Relaxed surfaces of Ga3AlO6 (R-3)

Miller indices refer to the conventional cell with roughly a = 5.0 Å, c = 27.0 Å. A slab's termination, or an adsorbate's site, needn't be the most stable one. Unless it was free, the lattice is the bulk crystal's, which may come from another functional.

A (0001) slab (4 Al, 12 Ga and 24 O atoms), relaxed in r2SCAN:
40
Lattice="4.9289 0 0 -2.4645 4.2686 0 0 0 31.0984" pbc="T T F"
Ga 0 0 7.626
O 3.163 0.003 7.77
O 0.885 1.528 7.77
O 3.345 2.738 7.77
Al 2.464 1.423 8.69
Ga 0 2.846 8.936
O 1.716 0.123 9.951
O 3.964 1.425 9.951
O 1.713 2.721 9.951
Ga 0 0 10.814
Ga 2.464 1.423 11.409
O 3.454 0.012 12.244
O 0.748 1.271 12.244
O 3.191 2.986 12.244
Ga 0 2.846 13.06
Al 0 0 13.58
O -0.723 1.501 14.427
O 1.526 2.892 14.427
O -0.803 4.144 14.427
Ga 2.464 1.423 15.24
Ga 0 2.846 15.859
O 3.268 0.125 16.671
O 0.939 1.376 16.671
O 3.187 2.768 16.671
Al 0 0 17.519
Ga 2.464 1.423 18.038
O -0.727 1.283 18.855
O 1.717 2.998 18.855
O -0.99 4.257 18.855
Ga 0 2.846 19.689
Ga 0 0 20.284
O 0.751 1.548 21.147
O -1.5 2.844 21.147
O 0.748 4.145 21.147
Ga 2.464 1.423 22.162
Al 0 2.846 22.409
O -0.881 1.531 23.328
O 1.579 2.74 23.328
O -0.698 4.266 23.328
Ga 0 0 23.473

A (11-23) slab (10 Al, 30 Ga and 60 O atoms), relaxed in r2SCAN:
100
Lattice="8.5371 0 0 -1.4229 9.2269 0 0 0 25.9575" pbc="T T F"
O 1.562 7.609 6.815
O 4.608 7.861 7.183
O 7.051 7.833 7.282
O 4.237 5.45 7.597
Al 5.777 6.454 7.639
Ga 3.021 6.94 7.597
Ga 0.214 7.94 7.932
Ga 0.099 4.409 8.088
O 7.023 5.206 8.051
O 1.721 5.118 8.201
O 2.556 2.481 8.251
O -0.323 2.678 8.329
O 5.076 2.836 8.319
Ga 5.717 8.847 8.361
Ga 3.517 4.059 8.592
Ga 4.07 1.346 8.908
Al 1.147 1.727 9.023
O 2.566 0.156 9.077
O 0.037 0.334 9.3
O 5.655 0.263 9.407
Ga 6.537 3.115 9.387
O 5.724 7.096 9.419
O 2.755 7.067 9.55
O 0.184 6.981 9.579
Al 1.56 5.64 10.012
Ga 7.141 5.975 10.12
O 0.053 4.578 10.297
O 2.885 4.431 10.442
O 5.948 4.522 10.479
Ga 4.27 7.581 10.536
Ga 1.382 8.271 10.626
O 4.219 1.937 10.699
O 1.241 2.123 10.786
O 7.078 2.072 10.87
Ga -0.069 0.565 11.206
Al 5.629 0.999 11.326
O 2.968 8.74 11.606
O 5.484 8.784 11.639
Ga 2.885 2.754 11.67
O 1.491 6.445 11.727
Ga -0.017 3.319 11.786
O -0.001 8.753 11.84
O 4.456 6.326 11.958
O 7.006 6.363 11.991
Al 5.706 4.824 12.26
Ga 2.906 5.371 12.478
O 4.21 3.846 12.766
O 1.573 3.894 12.785
Ga 0.021 6.991 12.872
O 0.003 1.455 12.988
O 7.111 3.822 12.969
Ga 5.67 7.514 13.085
O 2.905 1.432 13.191
O 5.542 1.384 13.172
Ga 2.786 9.133 13.48
Al 1.409 0.454 13.698
O 7.223 8.141 13.966
O 1.236 8.178 14
O 5.692 5.752 14.118
Ga 7.132 1.959 14.171
O 4.201 8.059 14.23
Ga 4.229 2.524 14.287
O 0.208 5.72 14.319
O 2.724 5.764 14.351
Al 1.485 4.278 14.631
Ga 7.183 4.712 14.751
O 0.036 3.206 15.088
O 5.873 3.155 15.172
O 2.895 3.34 15.259
Ga 4.309 6.233 15.332
Ga 1.422 6.924 15.422
O 1.166 0.755 15.478
O 4.229 0.846 15.515
O 7.062 0.699 15.661
Ga 7.088 8.529 15.838
Al 4.132 8.864 15.945
O 2.936 7.437 16.408
O 5.507 7.524 16.379
O -0.033 7.409 16.538
Ga 0.577 2.162 16.571
O 1.459 5.014 16.55
O 7.078 4.943 16.658
Al 5.968 3.55 16.935
O 4.548 5.122 16.88
Ga 3.045 3.931 17.049
Ga 3.597 1.218 17.366
O 2.039 2.442 17.638
O 7.437 2.599 17.628
Ga -0.026 5.657 17.597
O 4.559 2.797 17.706
O 5.393 0.16 17.756
O 0.092 0.072 17.906
Ga 7.015 0.869 17.87
Ga 5.478 6.565 18.025
Al -0.085 8.05 18.319
Ga 2.67 7.565 18.36
O 1.454 9.054 18.361
O 7.177 6.671 18.675
O 1.083 6.643 18.774
O 4.129 6.896 19.143

A (1 1 -2 12) slab (14 Al, 42 Ga and 84 O atoms), relaxed in r2SCAN:
140
Lattice="8.5371 0 0 2.8457 13.2755 0 0 0 26.1584" pbc="T T F"
O 2.869 3.598 6.702
O 5.686 3.562 7.068
O 8.579 3.636 7.065
O 8.505 6.178 7.141
Al 4.27 4.709 7.288
Ga 1.461 4.893 7.341
Ga 7.065 4.86 7.407
O 5.513 6.03 7.529
O 2.995 5.993 7.561
Ga 3.022 2.387 8.041
Ga 8.479 7.622 8.207
O 1.449 1.446 8.506
O 4.118 8.743 8.492
O 7.207 1.491 8.574
O 10.002 8.584 8.634
O 4.365 1.357 8.69
Al 8.546 2.765 8.688
O 4.131 11.172 8.675
Ga 5.737 2.79 8.849
Ga 4.353 6.91 8.813
O 7.048 8.574 8.76
Ga 5.618 9.768 8.883
O 4.073 3.957 8.991
Al 2.722 9.906 9.027
O 9.959 11.298 9.038
Ga 4.361 12.913 9.091
O 7.23 4.114 9.201
O 1.306 4.213 9.192
O 6.754 11.194 9.392
Ga 9.965 13.17 9.438
O 8.461 6.767 10.057
Ga 8.454 10.939 10.142
O 5.722 6.798 10.213
Ga 2.837 4.474 10.294
O 2.917 6.498 10.318
Ga 10.054 7.83 10.415
Al 4.294 1.004 10.496
O 8.453 12.964 10.487
O 3.021 13.168 10.453
O 5.58 13.243 10.472
Ga 8.441 4.887 10.553
Al 7.031 8.065 10.648
O 8.572 2.6 10.694
O 5.569 2.379 10.818
O 2.731 9.349 10.832
O 5.654 9.429 10.848
O 2.977 2.494 10.91
O 8.564 9.253 10.949
Ga 1.433 1.488 11.102
Ga 5.836 11.405 11.134
O 4.112 4.798 11.814
O 1.49 4.869 11.755
Ga 7.119 2.51 11.908
O 7.099 4.633 11.929
Ga 5.659 5.951 11.85
O 9.941 11.455 12.043
Ga 4.209 9.22 12.086
O 4.246 11.291 12.149
O 7.296 11.374 12.213
Al 2.853 6.291 12.276
Al 2.866 12.507 12.272
Ga 4.226 2.976 12.371
O 10.026 7.575 12.374
O 4.29 0.86 12.467
O 7.017 7.403 12.455
Ga 9.915 9.652 12.533
O 7.277 0.701 12.632
O 4.325 7.374 12.556
Ga 8.585 12.787 12.583
O 1.284 0.666 12.748
O 5.831 3.026 13.41
O 8.374 2.991 13.526
Ga 1.375 4.18 13.575
Ga 8.582 7.316 13.625
O 5.635 9.593 13.602
O 2.825 2.832 13.692
O 2.943 9.565 13.703
Ga 2.888 0.716 13.788
O 8.471 9.393 13.785
Al 7.094 4.46 13.886
O 2.664 5.594 13.946
Al 7.107 10.676 13.883
O 5.714 5.676 14.01
O 8.556 5.513 14.116
Ga 5.751 7.747 14.072
O 2.861 12.334 14.23
Ga 8.533 1.182 14.25
Ga 4.301 11.017 14.308
O 5.848 12.169 14.345
O 8.47 12.098 14.403
Ga 4.124 5.563 15.025
Ga 5.681 2.204 15.057
O 4.137 1.198 15.249
O 9.933 7.714 15.209
O 1.546 1.313 15.341
O 4.306 7.539 15.311
O 7.229 7.618 15.327
O 7.079 1.092 15.465
Al 2.929 8.903 15.511
Ga 10.056 12.081 15.605
Al 2.82 2.688 15.663
O 4.38 3.725 15.686
O 6.939 3.8 15.705
O 1.507 4.004 15.672
Ga 8.443 9.137 15.744
O 7.043 10.47 15.841
O 4.238 10.17 15.946
Ga 7.123 12.494 15.864
Ga 1.506 6.028 16.017
O 10.036 10.2 16.101
Ga 8.533 3.798 16.721
O 3.206 5.774 16.767
O 8.654 12.754 16.967
O 11.267 12.854 16.957
Ga 5.599 4.054 17.068
O 8.538 5.669 17.12
Al 7.238 7.062 17.132
O 5.887 13.011 17.168
Ga 1.377 0.902 17.31
Ga 4.342 7.2 17.276
Ga 5.607 10.058 17.346
O 2.912 8.393 17.399
Al 7.105 0.927 17.47
O 2.749 2.336 17.468
O 5.829 5.795 17.483
O 8.495 8.384 17.524
O 8.445 2.201 17.584
O 5.665 2.246 17.653
O 5.842 8.224 17.667
Ga 10.018 9.345 17.951
Ga 4.092 1.305 18.117
O 4.447 10.937 18.63
O 6.965 10.975 18.598
Ga 2.894 12.108 18.752
Ga 8.499 12.075 18.818
Al 5.69 12.258 18.871
O 9.992 10.789 19.018
O 1.428 0.13 19.09
O 7.072 0.056 19.093
O 4.246 0.094 19.457

A (10-14) slab (6 Al, 18 Ga and 36 O atoms), relaxed in r2SCAN:
60
Lattice="4.9289 0 0 0 10.5572 0 0 0 23.4111" pbc="T T F"
O 0.752 3.268 7.043
O 0.703 8.483 7.024
O 1.738 0.57 7.054
O 1.63 5.86 7.084
Ga 2.312 2.357 7.407
Ga 0.147 10.243 7.445
Al 0.148 4.945 7.525
Ga 2.287 7.621 7.466
O 3.95 1.152 8.027
O 3.457 3.836 7.976
O 3.984 6.414 7.987
O 3.382 9.122 8.049
Al 2.486 0.054 8.79
Ga 4.905 2.615 8.824
Ga 2.491 5.302 8.802
Ga 4.874 7.912 8.831
O 1.725 1.879 9.232
O 0.745 4.552 9.238
O 0.823 9.852 9.241
O 1.709 7.207 9.305
O 3.207 0.136 10.536
O 4.192 2.776 10.616
O 3.212 5.462 10.596
O 4.106 8.058 10.598
Ga 0.005 9.966 10.948
Ga 2.471 1.997 10.979
Ga 0 4.687 10.963
Al 2.449 7.271 10.988
O 0.949 0.877 11.736
O 1.473 3.463 11.719
O 0.992 6.146 11.692
O 1.516 8.731 11.675
Al 0.016 2.337 12.423
Ga 2.464 4.921 12.448
Ga 4.923 7.611 12.432
Ga 2.46 10.2 12.463
O 3.288 1.55 12.813
O 4.181 4.147 12.815
O 3.201 6.833 12.795
O 4.186 9.472 12.876
O 0.755 2.402 14.106
O 1.719 5.057 14.173
O 0.739 7.73 14.179
O 1.641 10.314 14.17
Ga 2.519 1.696 14.58
Ga 4.903 4.306 14.609
Ga 2.488 6.994 14.587
Al 4.907 9.554 14.621
O 4.012 0.486 15.362
O 3.409 3.195 15.424
O 3.936 5.772 15.435
O 3.444 8.456 15.384
Ga 0.178 1.987 15.945
Al 2.316 4.664 15.887
Ga 0.153 7.251 16.004
Ga 2.318 9.923 15.966
O 0.834 3.749 16.327
O 1.761 1.125 16.387
O 1.713 6.341 16.368
O 0.727 9.038 16.357

A (11-26) slab (10 Al, 30 Ga and 60 O atoms), relaxed in r2SCAN:
100
Lattice="8.5371 0 0 2.8457 10.1664 0 0 0 24.4142" pbc="T T F"
O 2.578 1.966 7.544
O 9.841 7.162 7.508
Ga 10.034 8.951 7.528
O 4.153 4.719 7.621
O 8.298 1.979 7.674
O 5.161 2.115 7.693
O 6.8 7.072 7.716
Ga 8.62 3.731 7.843
O 4.334 7.106 7.752
O 5.463 9.729 7.841
Ga 4.108 0.596 7.925
Al 5.62 5.711 7.955
Ga 2.825 6.097 8.03
O 8.408 9.485 8.004
Al 1.274 0.892 8.083
O 6.946 4.383 8.062
O 2.996 9.627 8.074
O 1.611 4.552 8.165
Ga 3.649 3.179 8.398
Ga 8.274 7.291 8.743
Ga 6.605 2.218 8.812
Ga 5.501 8.172 8.794
O 4.292 0.795 9.819
O 5.67 5.951 9.777
O 1.265 0.921 9.938
O 7.096 0.796 9.958
O 8.65 5.92 9.97
O 2.699 5.979 9.959
Ga 2.851 9.502 10.039
O 8.57 3.394 10.071
Al 1.526 4.484 10.065
O 7.222 8.356 10.051
O 9.788 8.423 10.08
O 2.866 3.219 10.155
O 5.915 3.245 10.243
Ga 7.083 4.766 10.234
Al 8.481 9.83 10.224
O 4.307 8.316 10.347
Ga 2.916 1.33 10.949
Ga 4.289 6.357 10.967
Ga 8.542 1.832 11.218
Ga 9.928 6.912 11.247
O 1.479 4.877 11.916
Ga 7.032 8.256 11.942
Al 5.673 3.185 12.037
O 2.871 9.955 11.955
O 4.442 4.753 12.074
O 5.779 9.844 12.105
O 8.392 9.775 12.083
O 7.002 4.7 12.151
O 4.181 2.125 12.309
O 1.568 2.194 12.331
O 5.518 7.216 12.34
O 2.958 7.269 12.263
Al 4.287 8.784 12.377
O 7.088 2.014 12.459
Ga 2.928 3.714 12.473
O 8.481 7.092 12.499
Ga 8.569 5.057 13.167
Ga 9.955 10.137 13.196
Ga 5.671 5.612 13.447
Ga 4.198 0.472 13.465
O 5.653 3.653 14.067
Al 1.479 2.139 14.19
Ga 2.877 7.203 14.18
O 4.045 8.724 14.171
O 8.709 3.546 14.334
Al 8.434 7.485 14.35
O 9.927 8.575 14.343
O 7.094 8.75 14.26
Ga 7.109 2.467 14.375
O 2.738 3.613 14.364
O 9.847 6.049 14.445
O 5.849 0.882 14.476
O 8.556 1.006 14.456
O 7.261 5.99 14.455
O 2.823 1.008 14.595
O 4.29 6.018 14.637
Ga 4.459 3.797 15.62
Ga 3.355 9.751 15.602
Ga 1.686 4.678 15.671
Ga 6.311 8.79 16.016
O 8.349 7.417 16.249
Al 5.84 0.91 16.332
O 6.964 2.343 16.34
O 1.552 2.484 16.411
Ga 7.135 5.872 16.384
O 3.014 7.586 16.352
Ga 3.006 1.207 16.489
Al 4.34 6.258 16.459
O 4.496 2.24 16.573
Ga 9.877 8.238 16.571
O 3.16 4.897 16.698
O 5.626 4.863 16.662
O 4.799 9.854 16.721
O 10.199 9.99 16.741
O 5.807 7.25 16.793
Ga 8.463 3.018 16.886
O 8.656 4.807 16.907
O 7.382 10.003 16.871

A (11-29) slab (12 Al, 36 Ga and 72 O atoms), relaxed in r2SCAN:
120
Lattice="8.5371 0 0 -1.4229 11.5639 0 0 0 24.9102" pbc="T T F"
O 1.631 9.724 6.714
O 2.521 0.981 7.123
O -1.162 10.233 7.191
Ga 2.623 11.178 7.234
O 5.018 1.312 7.284
O 8.126 1.404 7.259
O 4.254 10.067 7.397
Al 0.963 0.21 7.465
O 4.285 6.459 7.676
Ga 4.35 8.279 7.701
Ga -0.037 3.081 7.778
O 4.117 4.049 7.808
O 6.886 3.817 8.016
O 1.343 6.624 7.977
Ga 1.403 8.554 8.022
Ga 3.554 2.284 8.082
O 1.579 3.772 8.074
Al 5.604 5.076 8.141
Ga 2.742 5.364 8.209
Ga 6.482 1.279 8.365
O 6.782 6.47 8.407
Ga 7.079 9.815 8.922
O 2.984 8.587 9.094
O 5.519 8.721 9.142
O -0.018 8.548 9.237
O 2.746 11.253 9.152
Ga -0.085 6.546 9.256
O 5.64 11.358 9.337
O -0.224 11.491 9.281
Al 4.197 10.207 9.382
O 0.002 2.395 9.792
O 2.802 2.153 9.874
O 5.904 2.209 9.935
Al 1.495 3.471 9.972
O 5.577 5.037 10.026
Ga 5.804 7.072 10.011
O 2.679 4.95 10.129
Ga 7.055 3.721 10.204
O 0.093 4.893 10.165
Ga 2.8 0.017 10.335
Ga -0.05 0.568 10.629
O 1.266 7.231 10.967
O 7.307 7.202 11.039
Ga 2.827 8.291 10.98
O 7.142 9.915 11.005
O 4.291 7.045 11.153
Al -0.005 8.683 11.247
O 1.466 9.829 11.232
O 4.119 9.846 11.19
Ga 4.19 5.031 11.323
Al 5.675 1.799 11.703
Ga 1.37 5.552 11.735
O 1.527 0.682 11.799
O 4.183 0.682 11.759
O 7.078 0.577 11.922
O 1.458 3.498 11.866
Ga 2.869 2.17 12.034
O 4.415 3.289 12.033
O 6.995 3.31 12.096
Ga 5.725 10.002 12.263
Ga 2.812 10.509 12.647
O 2.965 5.637 12.814
O 5.545 5.659 12.878
Ga 7.091 6.777 12.877
O -0.035 5.449 13.045
O 2.882 8.37 12.988
O -0.104 8.265 13.111
Ga 0.053 3.395 13.175
Al 4.285 7.149 13.207
O 5.777 8.266 13.151
Ga 5.77 3.917 13.587
Al 1.428 0.264 13.663
O 4.418 10.665 13.721
O 7.071 10.682 13.678
O 5.669 1.902 13.757
Ga 7.133 0.656 13.93
O 0.157 1.716 13.944
O 2.653 1.745 13.871
O 1.395 10.596 13.905
Ga 1.473 8.379 14.281
Ga 7.16 8.93 14.575
O 1.33 4.054 14.745
Ga 2.905 5.226 14.706
O 7.281 3.997 14.781
Ga 4.156 1.875 14.899
O 4.383 3.91 14.884
Al -0.073 5.477 14.939
O 4.056 6.738 14.975
O 7.158 6.794 15.037
O 1.421 6.552 15.118
Al 4.34 10.304 15.529
O 0.224 9.02 15.63
O 2.898 9.153 15.573
O 1.441 0.399 15.673
Ga 1.507 2.401 15.654
O 4.441 0.226 15.768
O 6.976 0.36 15.816
O 5.791 9.258 15.758
Ga 1.458 10.696 15.988
O 3.178 2.477 16.503
Ga 3.478 7.668 16.545
Ga 7.218 3.583 16.701
Al 4.356 3.871 16.769
O -0.156 5.175 16.836
Ga 6.406 6.663 16.828
Ga 0.02 0.393 16.888
O 0.08 2.323 16.933
O 3.074 5.13 16.894
O 5.843 4.898 17.102
Ga 1.46 5.866 17.132
Ga 5.61 0.668 17.209
O 5.675 2.488 17.234
Al 0.46 8.737 17.445
O 4.283 10.444 17.513
O 4.942 7.635 17.626
O 1.834 7.543 17.651
Ga 5.914 9.333 17.677
O 1.162 10.278 17.719
O 7.439 7.966 17.787
O 6.907 10.786 18.196

A (11-29) slab (12 Al, 36 Ga and 72 O atoms), relaxed in r2SCAN:
120
Lattice="8.5371 0 0 -1.4229 11.5639 0 0 0 24.9005" pbc="T T F"
O 2.842 8.671 6.976
O 1.11 0.095 7.147
O 2.69 11.244 7.102
O 5.511 8.723 7.312
O 0.072 8.828 7.253
Al 4.083 9.919 7.296
Ga 1.153 10.237 7.307
O 5.121 11.501 7.267
Ga 1.489 1.763 7.649
O 5.574 5.165 7.7
O 5.484 2.739 7.8
Ga 5.734 6.975 7.77
O 3.005 2.603 7.983
O 2.805 5.337 8.021
Ga 5.15 0.936 8.146
O -0.118 2.467 8.081
Ga 7.03 3.74 8.11
Ga 2.799 7.274 8.096
Al 4.156 4.063 8.227
Ga 6.639 11.554 8.267
O -0.337 5.197 8.395
Al -0.045 8.543 8.982
O 6.995 7.423 9.109
O 4.144 10.043 9.119
Ga 1.346 5.221 9.25
O 1.313 7.238 9.217
O 4.366 7.282 9.178
O 1.202 10.06 9.286
O 7.15 10.066 9.298
Ga 5.616 8.96 9.419
O 7.347 0.945 9.808
O 1.376 1.067 9.774
O 4.293 0.817 9.886
Ga 2.937 2.164 9.942
Ga 7.237 5.756 10.022
Al -0.028 2.389 10.144
O 4.151 3.701 10.074
O 7.085 3.68 10.086
O 1.463 3.586 10.185
Ga 2.779 10.263 10.323
Ga -0.036 10.85 10.604
O 2.773 5.92 10.965
Al 4.266 6.982 11.008
O -0.023 8.629 10.969
O 5.67 5.746 11.085
O 0.163 5.842 11.108
O 2.962 8.52 11.214
O 5.527 8.475 11.242
Ga 5.633 3.744 11.331
Ga 1.417 7.377 11.273
Ga 7.092 0.481 11.609
O 1.548 11.011 11.727
Ga 2.803 4.246 11.758
O 4.108 10.944 11.767
O 2.94 2.175 11.907
O 7.122 10.814 11.947
Al 4.296 0.861 12.018
O -0.102 2.031 12.01
O 5.767 1.979 12.032
Ga 7.151 8.685 12.262
Ga 4.232 9.209 12.639
O 4.371 4.299 12.89
O 7.039 4.351 12.868
Al -0.027 5.469 12.883
O 1.328 4.155 12.994
O 4.26 7.08 12.954
Ga 1.466 2.084 13.143
O 7.275 6.95 13.134
O 1.297 6.883 13.174
Ga 5.714 5.849 13.291
Ga 7.173 2.586 13.57
Ga 1.429 10.517 13.628
O -0.116 9.375 13.687
O 5.855 9.419 13.658
O 4.105 0.489 13.792
O 7.136 0.584 13.815
O 1.495 0.41 13.936
O 2.869 9.265 13.931
Al 7.117 10.912 13.892
Ga 2.881 7.044 14.297
Ga 0.066 7.631 14.578
O 2.805 2.744 14.716
O 0.117 2.629 14.826
O 5.721 2.65 14.814
Al 4.297 3.941 14.757
Ga 5.569 0.574 14.879
Ga 1.332 4.166 14.959
O -0.024 5.514 15.014
O 2.893 5.263 15.127
O 5.458 5.385 15.092
Ga 5.767 8.934 15.482
O 1.644 7.834 15.615
O 4.233 7.828 15.602
Ga 2.922 1.109 15.651
O 7.017 10.612 15.723
O 1.533 10.656 15.683
O 7.239 7.851 15.782
O 4.388 10.471 15.791
Al 2.89 9.351 15.919
O 4.606 1.133 16.505
Ga 4.744 6.34 16.634
Al 0.112 2.268 16.674
Ga 5.775 2.59 16.791
O 4.386 3.863 16.82
Ga 7.656 5.394 16.754
Ga 0.046 10.62 16.805
O 1.463 0.993 16.88
O 1.263 3.727 16.918
O 7.322 3.591 17.101
Ga 5.649 10.919 17.13
O 7.232 1.165 17.201
Ga 2.78 4.568 17.252
O 6.262 6.393 17.633
Ga 1.693 7.657 17.593
Al 7.3 7.975 17.604
O 2.774 9.066 17.647
O 5.872 9.171 17.589
O 3.158 6.236 17.754
O 0.156 6.65 17.799
O 0.003 9.223 17.925

A (21-37) slab (14 Al, 42 Ga and 84 O atoms), relaxed in r2SCAN:
140
Lattice="11.6511 0 0 4.3532 10.8073 0 0 0 25.0154" pbc="T T F"
O 7.209 1.189 6.989
O 5.806 3.201 7.357
O 3.688 5.474 7.437
Al 5.348 1.267 7.496
O 3.687 1.985 7.523
O 9.377 10.312 7.705
O 6.548 10.42 7.674
Ga 8.387 0.22 7.92
Ga 4.109 3.816 7.949
O 12.016 1.281 7.951
Ga 4.761 10.112 8.193
Ga 12.146 4.487 8.338
O 4.689 8.248 8.311
Ga 2.171 1.45 8.431
Ga 7.219 2.737 8.44
O 13.528 7.885 8.446
O 1.957 3.548 8.487
O 10.579 3.586 8.521
Ga 3.432 6.859 8.533
Ga 7.841 9.479 8.545
O 14.482 10.561 8.462
Al 10.637 1.804 8.893
O 11.584 6.071 8.917
O 11.972 9.76 8.943
Al 11.79 7.873 9.028
O 8.775 1.791 9.063
O 8.764 5.892 9.218
O 5.974 1.424 9.285
O 10.068 8.291 9.369
O 7.184 7.93 9.516
Ga 10.194 10.247 9.536
Ga 6.966 5.87 9.692
O 4.113 3.646 9.906
O 6.948 3.947 9.851
Ga 13.891 9.233 9.851
Ga 10.043 4.801 9.968
O 5.19 6.317 10.016
O 5.307 10.052 10.011
Al 5.386 8.234 10.132
O 8.358 10.367 10.071
O 2.528 5.583 10.3
O 2.064 1.817 10.389
Al 2.24 3.663 10.367
O 10.935 1.583 10.648
Ga 9.038 7.338 10.555
O 3.559 8.212 10.64
Ga 5.448 2.585 10.699
O 12.083 4.146 10.792
O 12.418 7.96 10.762
Ga 8.943 1.579 11.115
Ga 12.526 6.082 11.084
O 9.3 3.577 11.185
Ga 0.824 0.485 11.347
Ga 4.218 5.258 11.266
O 13.386 10.476 11.284
O 10.447 6.145 11.385
O 7.588 5.889 11.544
O 10.515 10.232 11.475
O 7.203 2.115 11.674
Al 7.589 4.036 11.775
Al 8.514 10.285 11.826
O 4.588 1.412 11.904
O 5.633 4.12 12.045
Ga 11.155 2.997 12.101
O 5.735 8.135 12.12
O 8.549 8.417 12.057
Ga 11.964 9.21 12.135
O 2.829 3.794 12.176
O 6.815 10.721 12.379
Ga 2.851 1.899 12.529
Ga 3.77 8.192 12.486
O 4.159 10.177 12.637
O 3.793 6.297 12.839
Ga 6.309 0.881 12.881
O 0.886 1.956 12.896
Ga 7.117 7.094 12.915
O 9.724 1.674 12.958
O 12.639 5.971 12.971
O 13.685 8.679 13.111
Al 10.683 6.055 13.24
Al 14.111 10.614 13.189
O 11.069 7.976 13.341
O 10.685 4.202 13.472
O 12.111 10.667 13.54
O 7.825 3.946 13.631
Ga 2.403 4.833 13.749
Ga 5.797 9.606 13.668
O 9.24 10.422 13.732
O 8.973 6.514 13.831
Ga 5.746 4.009 13.931
Ga 9.33 8.512 13.9
O 6.19 5.945 14.223
O 5.854 2.131 14.254
Ga 12.824 7.506 14.317
O 3.062 1.879 14.376
O 7.337 8.508 14.367
Ga 9.234 2.753 14.46
Al 4.381 6.428 14.649
O 4.557 8.274 14.627
O 4.093 4.508 14.716
Al 1.235 1.857 14.883
O 14.268 10.532 14.945
O 1.314 0.039 15.004
O 13.083 3.774 14.999
Ga 8.23 5.29 15.047
O 14.16 6.445 15.11
Ga 4.381 0.858 15.164
O 11.324 6.144 15.164
Ga 11.306 4.221 15.323
O 11.088 2.161 15.499
Ga 12.432 10.652 15.479
O 8.204 1.8 15.646
O 12.298 8.667 15.731
O 9.508 4.199 15.797
Al 6.482 2.218 15.987
O 9.497 8.3 15.952
O 6.3 0.331 16.072
O 6.688 4.02 16.099
Al 7.635 8.287 16.123
Ga 10.432 0.612 16.47
Ga 3.189 3.232 16.482
O 4.664 6.543 16.528
O 7.693 6.504 16.495
O 4.744 2.206 16.57
Ga 11.053 7.354 16.576
Ga 4.45 8.641 16.585
O 8.144 10.337 16.553
O 1.932 1.843 16.705
Ga 6.126 5.604 16.677
Ga 6.214 10.787 16.822
Ga 14.163 6.275 17.066
O 6.257 8.81 17.064
Ga 9.885 9.871 17.096
O 4.426 10.478 17.341
O 13.248 10.586 17.31
O 14.585 8.106 17.493
Al 12.925 8.824 17.52
O 2.933 4.617 17.579
O 12.466 6.89 17.658
O 11.063 8.902 18.026

A (1 0 -1 10) slab (10 Al, 30 Ga and 60 O atoms), relaxed in r2SCAN:
100
Lattice="4.9289 0 0 0 16.7784 0 0 0 25.0699" pbc="T T F"
O 0.299 10.93 6.706
O 2.844 2.542 6.754
O 2.024 16.062 6.854
O 4.515 7.619 7.041
Ga 2.682 0.883 7.454
Ga 0.164 9.303 7.502
Ga 2.198 14.456 7.583
Al 4.717 6.036 7.691
O 0.541 4.426 7.871
Ga 4.63 12.071 7.942
O 2.909 12.782 7.892
Ga 2.244 3.644 8.037
O 3.074 5.511 8.111
O 0.465 13.953 8.101
O 4.305 0.24 8.165
O 1.855 8.821 8.19
Ga 2.304 7.103 8.693
Al 4.676 15.413 8.843
O 1.744 1.766 9.004
O 4.121 10.232 8.989
O 0.626 6.466 9.273
O 3.061 14.85 9.332
Ga 0.036 1.264 9.618
O 3.96 2.877 9.666
Al 2.505 9.68 9.689
O 1.572 11.259 9.693
Ga 0.067 4.406 9.83
Ga 2.524 12.838 9.886
O 3.214 7.857 10.137
O 0.694 16.125 10.172
O 1.782 3.983 10.351
O 4.24 12.501 10.471
Al 2.495 2.222 10.738
Ga 4.907 7.353 10.824
O 0.999 8.959 10.825
Ga 0.034 10.671 10.751
O 3.398 0.572 10.869
Ga 2.399 15.712 10.901
O 4.193 5.414 11.24
O 1.639 13.804 11.296
O 0.828 1.633 11.48
O 3.24 10.023 11.484
Ga 2.471 4.885 11.88
O 1.476 6.528 11.966
Al 4.923 13.27 11.984
O 3.973 14.887 12.006
Ga 2.443 8.195 12.069
Ga 4.883 16.591 12.08
O 3.228 3.021 12.326
O 0.762 11.494 12.408
O 4.166 7.583 12.662
O 1.7 16.057 12.744
Ga 0.046 2.486 12.99
Ga 2.486 10.883 13.001
O 0.956 4.19 13.064
Al 0.006 5.808 13.086
O 3.452 12.549 13.104
Ga 2.457 14.192 13.19
O 4.101 0.666 13.589
O 1.689 9.055 13.585
O 3.29 5.273 13.774
O 0.736 13.663 13.83
O 1.531 1.727 14.201
Ga 2.529 3.365 14.169
O 3.93 10.118 14.245
Ga 0.022 11.724 14.246
Al 2.434 0.077 14.332
Ga 4.895 8.406 14.319
O 0.689 6.577 14.599
O 3.147 15.094 14.718
O 4.235 2.952 14.897
O 1.715 11.22 14.933
Ga 2.405 6.24 15.184
Ga 4.862 14.672 15.24
O 3.357 7.819 15.377
Al 2.424 9.398 15.381
O 0.969 16.2 15.404
Ga 4.893 1.035 15.451
O 1.868 4.228 15.737
O 4.303 12.611 15.796
O 3.185 0.533 16.066
O 0.808 8.845 16.081
Al 0.253 3.664 16.227
Ga 2.625 11.975 16.377
O 0.624 2.059 16.905
O 3.074 10.256 16.88
O 4.464 5.125 16.969
O 1.855 13.566 16.958
Ga 2.685 15.433 17.033
Ga 0.299 7.006 17.127
O 2.02 6.296 17.178
O 4.388 14.651 17.199
Al 0.212 13.041 17.379
Ga 2.731 4.621 17.487
Ga 2.247 1.416 17.616
Ga 4.765 9.775 17.568
O 0.414 11.458 18.029
O 2.905 3.015 18.216
O 2.085 16.535 18.316
O 4.63 8.147 18.363
